Relaxed structures: P-3m1 Ni2In3(01-11) on Fm-3m Cu(111)

1 cell of Ni2In3(01-11) on 5 of Cu(111), with [2-1-10] along [1-21]; the film is strained by −0.1% and −2.7% in the plane and +1.4% along its normal. The learned potential PET-MAD placed the film on the substrate, for up to three pairs of terminations. DFT then relaxed up to 6 Å on each side of the interface, with the rest of the substrate held and the rest of the film rigid, and the same atoms of each slab alone.

The interface (30 Cu, 12 In and 8 Ni atoms), relaxed in r2SCAN+rVV10:
50
Lattice="0 4.3716 0 -6.3098 -2.1858 0 0 0 38.4" pbc="T T F"
Cu -5.047 -1.462 7.662
Cu -3.785 0.724 7.662
Cu -1.261 0.724 7.662
Cu -2.523 2.909 7.662
Cu 0.001 2.909 7.662
Cu -3.786 -0.734 9.69
Cu -5.048 1.452 9.69
Cu -2.524 1.452 9.69
Cu 0 1.452 9.69
Cu -1.262 3.638 9.69
Cu -6.305 -2.184 11.722
Cu -5.043 0.002 11.722
Cu -2.519 0.002 11.722
Cu -3.781 2.188 11.722
Cu -1.257 2.188 11.722
Cu -5.055 -1.46 13.762
Cu -6.308 0.719 13.775
Cu -3.786 0.74 13.76
Cu -1.257 0.729 13.785
Cu -2.52 2.925 13.766
Cu -3.806 -0.707 15.773
Cu -5.055 1.462 15.821
Cu -2.524 1.485 15.797
Cu -1.227 3.624 15.817
Cu -6.307 -0.743 15.854
Cu -2.486 -0.019 17.716
Cu -3.801 2.257 17.812
Cu -5.065 0.025 17.898
Cu -1.282 2.16 17.915
Cu -0.019 0.02 17.97
In -3.42 0.785 19.918
Ni -4.976 -1.424 20.001
In -0.109 2.952 20.287
Ni -1.196 0.778 21.215
In -2.788 2.967 21.642
In -5.428 -1.418 22.665
Ni -0.671 2.957 23.058
In -1.966 0.771 23.715
Ni -3.321 2.954 24.299
In -4.905 0.768 24.631
In -1.243 2.957 25.825
Ni -2.825 0.772 26.168
In -4.138 -1.414 26.793
Ni -5.468 0.772 27.368
In -0.718 0.773 27.738
In -3.413 0.773 28.899
Ni -4.985 -1.413 29.307
In -6.153 0.774 30.123
Ni -1.247 0.771 30.291
In -2.745 2.958 30.783

The strained slab of P-3m1 Ni2In3(01-11) alone (12 In and 8 Ni atoms), relaxed in r2SCAN+rVV10:
20
Lattice="0 4.3716 0 -6.3098 -2.1858 0 0 0 25.6" pbc="T T F"
In -3.432 0.766 7.289
Ni -4.962 -1.423 7.741
In -0.042 2.949 7.896
Ni -1.195 0.764 8.72
In -2.769 2.951 9.129
In -5.457 -1.417 10.287
Ni -0.717 2.955 10.667
In -2.033 0.766 11.225
Ni -3.342 2.948 11.869
In -4.932 0.764 12.221
In -1.266 2.952 13.388
Ni -2.848 0.767 13.731
In -4.161 -1.419 14.356
Ni -5.491 0.767 14.932
In -0.741 0.768 15.301
In -3.436 0.767 16.463
Ni -5.008 -1.418 16.87
In -6.176 0.768 17.686
Ni -1.27 0.766 17.855
In -2.768 2.953 18.347
